Relaxed structures: Ti3AlN2

One point defect at a time was put into Ti3AlN2: N vacancy; Al vacancy; Ti vacancy (6-fold site). The perfect cell has 48 atoms. Its lattice was held, and the atoms relaxed.

A neutral N vacancy in Ti3AlN2 (P63/mmc), 48-atom cell, relaxed in r2SCAN:
{"group": "P3m1", "cell": {"a": 5.961, "c": 18.483}, "sites": [["Al", "1b", "1/3", "2/3", 0.2496], ["Al", "1b", "1/3", "2/3", 0.751], ["Al", "3d", 0.333, 0.1665, 0.25], ["Al", "3d", 0.3351, 0.1675, 0.7501], ["N", "1a", 0, 0, 0.9327], ["N", "1c", "2/3", "1/3", 0.0674], ["N", "1c", "2/3", "1/3", 0.4323], ["N", "3d", 0.0003, 0.5001, 0.9328], ["N", "3d", 0.0013, 0.5006, 0.5665], ["N", "3d", 0.1662, 0.3325, 0.4331], ["N", "3d", 0.1667, 0.3333, 0.0675], ["Ti", "1a", 0, 0, 0.1294], ["Ti", "1a", 0, 0, 0.3719], ["Ti", "1b", "1/3", "2/3", 0], ["Ti", "1b", "1/3", "2/3", 0.5013], ["Ti", "1c", "2/3", "1/3", 0.6273], ["Ti", "1c", "2/3", "1/3", 0.8714], ["Ti", "3d", 0.0015, 0.5007, 0.3703], ["Ti", "3d", 0.1667, 0.3334, 0.8708], ["Ti", "3d", 0.1706, 0.3413, 0.6306], ["Ti", "3d", 0.3333, 0.1667, 0.0002], ["Ti", "3d", 0.343, 0.1715, 0.4978], ["Ti", "3d", 0.5001, 0.0001, 0.1295]]}

A neutral N vacancy in Ti3AlN2 (P63/mmc), 48-atom cell, relaxed in PBEsol:
{"group": "P3m1", "cell": {"a": 5.94, "c": 18.327}, "sites": [["Al", "1b", "1/3", "2/3", 0.2494], ["Al", "1b", "1/3", "2/3", 0.7508], ["Al", "3d", 0.333, 0.1665, 0.25], ["Al", "3d", 0.3345, 0.1673, 0.7502], ["N", "1a", 0, 0, 0.9323], ["N", "1c", "2/3", "1/3", 0.0677], ["N", "1c", "2/3", "1/3", 0.4319], ["N", "3d", 0.0003, 0.5001, 0.9325], ["N", "3d", 0.0013, 0.5006, 0.567], ["N", "3d", 0.1661, 0.3321, 0.433], ["N", "3d", 0.1667, 0.3334, 0.0678], ["Ti", "1a", 0, 0, 0.1285], ["Ti", "1a", 0, 0, 0.3726], ["Ti", "1b", "1/3", "2/3", 0.5014], ["Ti", "1b", "1/3", "2/3", 0], ["Ti", "1c", "2/3", "1/3", 0.6267], ["Ti", "1c", "2/3", "1/3", 0.8723], ["Ti", "3d", 0.0018, 0.5009, 0.3709], ["Ti", "3d", 0.1667, 0.3334, 0.8717], ["Ti", "3d", 0.1701, 0.3403, 0.6301], ["Ti", "3d", 0.3333, 0.1666, 0.0002], ["Ti", "3d", 0.3437, 0.1718, 0.4977], ["Ti", "3d", 0.5001, 0.0001, 0.1285]]}

A neutral N vacancy in Ti3AlN2 (P63/mmc), 48-atom cell, relaxed in r2SCAN+rVV10:
{"group": "P3m1", "cell": {"a": 5.949, "c": 18.455}, "sites": [["Al", "1b", "1/3", "2/3", 0.2496], ["Al", "1b", "1/3", "2/3", 0.7509], ["Al", "3d", 0.3331, 0.1665, 0.25], ["Al", "3d", 0.335, 0.1675, 0.7501], ["N", "1a", 0, 0, 0.9327], ["N", "1c", "2/3", "1/3", 0.0674], ["N", "1c", "2/3", "1/3", 0.4324], ["N", "3d", 0.0003, 0.5001, 0.9329], ["N", "3d", 0.0013, 0.5006, 0.5665], ["N", "3d", 0.1663, 0.3326, 0.4331], ["N", "3d", 0.1667, 0.3333, 0.0675], ["Ti", "1a", 0, 0, 0.1295], ["Ti", "1a", 0, 0, 0.3719], ["Ti", "1b", "1/3", "2/3", 0], ["Ti", "1b", "1/3", "2/3", 0.5012], ["Ti", "1c", "2/3", "1/3", 0.6274], ["Ti", "1c", "2/3", "1/3", 0.8713], ["Ti", "3d", 0.0014, 0.5007, 0.3702], ["Ti", "3d", 0.1667, 0.3334, 0.8707], ["Ti", "3d", 0.1704, 0.3409, 0.6306], ["Ti", "3d", 0.3333, 0.1666, 0.0002], ["Ti", "3d", 0.3427, 0.1714, 0.4979], ["Ti", "3d", 0.5001, 0.0001, 0.1296]]}

A neutral Al vacancy in Ti3AlN2 (P63/mmc), 48-atom cell, relaxed in r2SCAN:
{"group": "P-6m2", "cell": {"a": 5.961, "c": 18.483}, "sites": [["Al", "1b", 0, 0, 0.5], ["Al", "3j", 0.0025, 0.5012, 0], ["Al", "3k", 0.0003, 0.5002, 0.5], ["N", "2h", "1/3", "2/3", 0.1795], ["N", "2i", "2/3", "1/3", 0.3168], ["N", "6n", 0.1665, 0.333, 0.3167], ["N", "6n", 0.3344, 0.1672, 0.1816], ["Ti", "2g", 0, 0, 0.2486], ["Ti", "2h", "1/3", "2/3", 0.3782], ["Ti", "2i", "2/3", "1/3", 0.1207], ["Ti", "6n", 0.1651, 0.3302, 0.1201], ["Ti", "6n", 0.3334, 0.1667, 0.3786], ["Ti", "6n", 0.5009, 0.0018, 0.2492]]}

A neutral Al vacancy in Ti3AlN2 (P63/mmc), 48-atom cell, relaxed in PBEsol:
{"group": "P-6m2", "cell": {"a": 5.94, "c": 18.327}, "sites": [["Al", "1f", "2/3", "1/3", 0.5], ["Al", "3j", 0.1665, 0.333, 0], ["Al", "3k", 0.1667, 0.3333, 0.5], ["N", "2g", 0, 0, 0.1791], ["N", "2h", "1/3", "2/3", 0.317], ["N", "6n", 0.0004, 0.5002, 0.181], ["N", "6n", 0.3336, 0.1668, 0.317], ["Ti", "2g", 0, 0, 0.3772], ["Ti", "2h", "1/3", "2/3", 0.1217], ["Ti", "2i", "2/3", "1/3", 0.2486], ["Ti", "6n", 0.1674, 0.3348, 0.2491], ["Ti", "6n", 0.3347, 0.1674, 0.1209], ["Ti", "6n", 0.5, 0.0001, 0.3776]]}

A neutral Al vacancy in Ti3AlN2 (P63/mmc), 48-atom cell, relaxed in r2SCAN+rVV10:
{"group": "P-6m2", "cell": {"a": 5.949, "c": 18.455}, "sites": [["Al", "1b", 0, 0, 0.5], ["Al", "3j", 0.0022, 0.5011, 0], ["Al", "3k", 0.0003, 0.5001, 0.5], ["N", "2h", "1/3", "2/3", 0.1795], ["N", "2i", "2/3", "1/3", 0.3168], ["N", "6n", 0.1665, 0.333, 0.3166], ["N", "6n", 0.3343, 0.1672, 0.1816], ["Ti", "2g", 0, 0, 0.2486], ["Ti", "2h", "1/3", "2/3", 0.3783], ["Ti", "2i", "2/3", "1/3", 0.1206], ["Ti", "6n", 0.1651, 0.3301, 0.1199], ["Ti", "6n", 0.3334, 0.1667, 0.3787], ["Ti", "6n", 0.5008, 0.0016, 0.2491]]}

A neutral Ti vacancy (6-fold site) in Ti3AlN2 (P63/mmc), 48-atom cell, relaxed in r2SCAN:
{"group": "P-3m1", "cell": {"a": 5.961, "c": 18.483}, "sites": [["Al", "2c", 0, 0, 0.2483], ["Al", "6i", 0.0043, 0.5021, 0.2491], ["N", "2d", "1/3", "2/3", 0.066], ["N", "2d", "1/3", "2/3", 0.4324], ["N", "6i", 0.1669, 0.3338, 0.5676], ["N", "6i", 0.1726, 0.3451, 0.9306], ["Ti", "1b", 0, 0, 0.5], ["Ti", "2d", "1/3", "2/3", 0.6306], ["Ti", "2d", "1/3", "2/3", 0.8688], ["Ti", "3e", 0, 0.5, 0], ["Ti", "3f", 0, 0.5, 0.5], ["Ti", "6i", 0.1632, 0.3265, 0.1243], ["Ti", "6i", 0.1666, 0.3331, 0.3705]]}

A neutral Ti vacancy (6-fold site) in Ti3AlN2 (P63/mmc), 48-atom cell, relaxed in PBEsol:
{"group": "P-3m1", "cell": {"a": 5.94, "c": 18.327}, "sites": [["Al", "2c", 0, 0, 0.2484], ["Al", "6i", 0.0039, 0.502, 0.2491], ["N", "2d", "1/3", "2/3", 0.0662], ["N", "2d", "1/3", "2/3", 0.4321], ["N", "6i", 0.1669, 0.3338, 0.5679], ["N", "6i", 0.1715, 0.3431, 0.931], ["Ti", "1b", 0, 0, 0.5], ["Ti", "2d", "1/3", "2/3", 0.6295], ["Ti", "2d", "1/3", "2/3", 0.8698], ["Ti", "3e", 0, 0.5, 0], ["Ti", "3f", 0, 0.5, 0.5], ["Ti", "6i", 0.1635, 0.3271, 0.1239], ["Ti", "6i", 0.1666, 0.3332, 0.3714]]}

A neutral Ti vacancy (6-fold site) in Ti3AlN2 (P63/mmc), 48-atom cell, relaxed in r2SCAN+rVV10:
{"group": "P-3m1", "cell": {"a": 5.949, "c": 18.455}, "sites": [["Al", "2c", 0, 0, 0.2483], ["Al", "6i", 0.0042, 0.5021, 0.249], ["N", "2d", "1/3", "2/3", 0.066], ["N", "2d", "1/3", "2/3", 0.4325], ["N", "6i", 0.1669, 0.3337, 0.5675], ["N", "6i", 0.1723, 0.3447, 0.9308], ["Ti", "1b", 0, 0, 0.5], ["Ti", "2d", "1/3", "2/3", 0.6307], ["Ti", "2d", "1/3", "2/3", 0.8688], ["Ti", "3e", 0, 0.5, 0], ["Ti", "3f", 0, 0.5, 0.5], ["Ti", "6i", 0.1633, 0.3266, 0.1244], ["Ti", "6i", 0.1666, 0.3331, 0.3704]]}
